Relaxed crystal structures

InGeSiAs (I212121), relaxed in r2SCAN:
{"group": "I2_12_12_1", "cell": {"a": 5.907, "b": 5.878, "c": 11.305}, "sites": [["In", "4c", 0, 0.25, 0.1164], ["Si", "4c", 0, 0.25, 0.624], ["As", "4a", 0.7132, 0, 0.25], ["Ge", "4b", 0.25, 0.9611, 0]]}

InGeSiAs (Cc), relaxed in r2SCAN:
{"group": "Cc", "cell": {"a": 8.306, "b": 8.3, "c": 7.037, "beta": 126.02}, "sites": [["In", "4a", 0.993, 0.1204, 0], ["Si", "4a", 0.499, 0.1261, -0.0001], ["As", "4a", 0.391, 0.1071, 0.2498], ["Ge", "4a", 0.8545, 0.1439, 0.2497]]}

InGeSiSb (Cc), relaxed in r2SCAN:
{"group": "Cc", "cell": {"a": 8.626, "b": 8.61, "c": 7.385, "beta": 126.55}, "sites": [["In", "4a", 0.983, 0.1092, 0], ["Si", "4a", 0.5129, 0.1382, -0.0014], ["Sb", "4a", 0.3928, 0.1104, 0.2483], ["Ge", "4a", 0.8605, 0.1425, 0.2494]]}

InGeSiAs (Cc), relaxed in r2SCAN:
{"group": "Cc", "cell": {"a": 8.332, "b": 8.317, "c": 7.144, "beta": 126.17}, "sites": [["In", "4a", 0.994, 0.1183, 0], ["Ge", "4a", 0.5056, 0.1306, -0.0013], ["As", "4a", 0.3908, 0.1122, 0.2494], ["Si", "4a", 0.863, 0.1391, 0.2487]]}

HgIn2Ge2Si3As4 (Cc), relaxed in r2SCAN:
{"group": "Cc", "cell": {"a": 8.306, "b": 24.943, "c": 7, "beta": 126.3}, "sites": [["Hg", "4a", 0.998, 0.041, 0], ["In", "4a", 0.9868, 0.3739, -0.0115], ["In", "4a", 0.9824, 0.7073, -0.0129], ["Si", "4a", 0.4969, 0.0426, -0.003], ["Si", "4a", 0.4912, 0.3749, -0.0081], ["Si", "4a", 0.4897, 0.7085, -0.0157], ["As", "4a", 0.3923, 0.0346, 0.2475], ["As", "4a", 0.3834, 0.3701, 0.2412], ["As", "4a", 0.3817, 0.7018, 0.2353], ["As", "4a", 0.8511, 0.0479, 0.2468], ["Ge", "4a", 0.8484, 0.3815, 0.2391], ["Ge", "4a", 0.8452, 0.7143, 0.2383]]}

HgIn4Ge4Si5As6 (Cc), relaxed in r2SCAN:
{"group": "Cc", "cell": {"a": 8.316, "b": 41.546, "c": 7.022, "beta": 126.23}, "sites": [["Hg", "4a", 0.9972, 0.0245, -0.0023], ["In", "4a", 0.9838, 0.224, 0.9869], ["In", "4a", 0.9865, 0.4242, 0.9887], ["In", "4a", 0.9831, 0.624, 0.9877], ["In", "4a", 0.9832, 0.8243, 0.9865], ["Si", "4a", 0.497, 0.0254, 0.9977], ["Si", "4a", 0.4899, 0.2252, 0.9873], ["Si", "4a", 0.4916, 0.425, 0.9926], ["Si", "4a", 0.4903, 0.625, 0.9854], ["Si", "4a", 0.49, 0.8253, 0.9873], ["As", "4a", 0.392, 0.0209, 0.2478], ["As", "4a", 0.3821, 0.2214, 0.2374], ["As", "4a", 0.3832, 0.4221, 0.2412], ["As", "4a", 0.3821, 0.621, 0.236], ["As", "4a", 0.3819, 0.8215, 0.2371], ["As", "4a", 0.8511, 0.0289, 0.2457], ["Ge", "4a", 0.8457, 0.2288, 0.237], ["Ge", "4a", 0.8486, 0.4292, 0.2393], ["Ge", "4a", 0.8456, 0.6287, 0.2383], ["Ge", "4a", 0.8456, 0.8289, 0.2371]]}

HgIn4Ge4Si5As6 (Pmn21), relaxed in r2SCAN:
{"group": "Pmn2_1", "cell": {"a": 4.113, "b": 41.866, "c": 5.757}, "sites": [["Si", "2a", 0, 0.0232, -0.0031], ["Ge", "2a", 0, 0.977, 0.741], ["Si", "2a", 0, 0.9308, -0.0033], ["Ge", "2a", 0, 0.0695, 0.7408], ["Si", "2a", 0, 0.1159, -0.0039], ["Ge", "2a", 0, 0.8846, 0.7401], ["Si", "2a", 0, 0.8387, -0.0028], ["Ge", "2a", 0, 0.1624, 0.7399], ["Si", "2a", 0, 0.2073, 0.008], ["As", "2a", 0, 0.7927, 0.7503], ["Hg", "2a", 0, 0.7415, 1.0383], ["As", "2a", 0, 0.2553, 0.8118], ["In", "2a", 0, 0.3102, 1.0454], ["As", "2a", 0, 0.6884, 0.8118], ["In", "2a", 0, 0.6344, 1.0388], ["As", "2a", 0, 0.3642, 0.809], ["In", "2a", 0, 0.4183, 1.039], ["As", "2a", 0, 0.5805, 0.8085], ["In", "2a", 0, 0.5265, 1.0396], ["As", "2a", 0, 0.4726, 0.8092]]}

HgIn4Ge4Si5As6 (Cc), relaxed in r2SCAN:
{"group": "Cc", "cell": {"a": 37.853, "b": 8.318, "c": 7.014, "beta": 117.64}, "sites": [["Hg", "4a", 0.0006, 0.1254, -0.2062], ["In", "4a", 0.1984, 0.1203, -0.0069], ["In", "4a", 0.3991, 0.1201, 0.1885], ["In", "4a", 0.5975, -0.1204, -0.1041], ["In", "4a", 0.7989, -0.12, 0.09], ["Si", "4a", 0.0999, -0.1252, -0.0966], ["Si", "4a", 0.2998, -0.1265, 0.0971], ["Si", "4a", 0.4989, 0.1245, -0.1991], ["Si", "4a", 0.6997, 0.1251, 0], ["Si", "4a", 0.8998, 0.1283, 0.1944], ["As", "4a", 0.0785, 0.1059, 0.025], ["As", "4a", 0.2784, 0.1076, 0.2178], ["As", "4a", 0.4779, 0.1083, 0.4212], ["As", "4a", 0.6777, -0.107, 0.1197], ["As", "4a", 0.8791, -0.1064, 0.3165], ["As", "4a", 0.9706, 0.1412, 0.37], ["Ge", "4a", 0.1711, 0.1451, 0.5777], ["Ge", "4a", 0.371, -0.1425, 0.2721], ["Ge", "4a", 0.5702, 0.1467, -0.0205], ["Ge", "4a", 0.771, 0.1435, 0.1735]]}
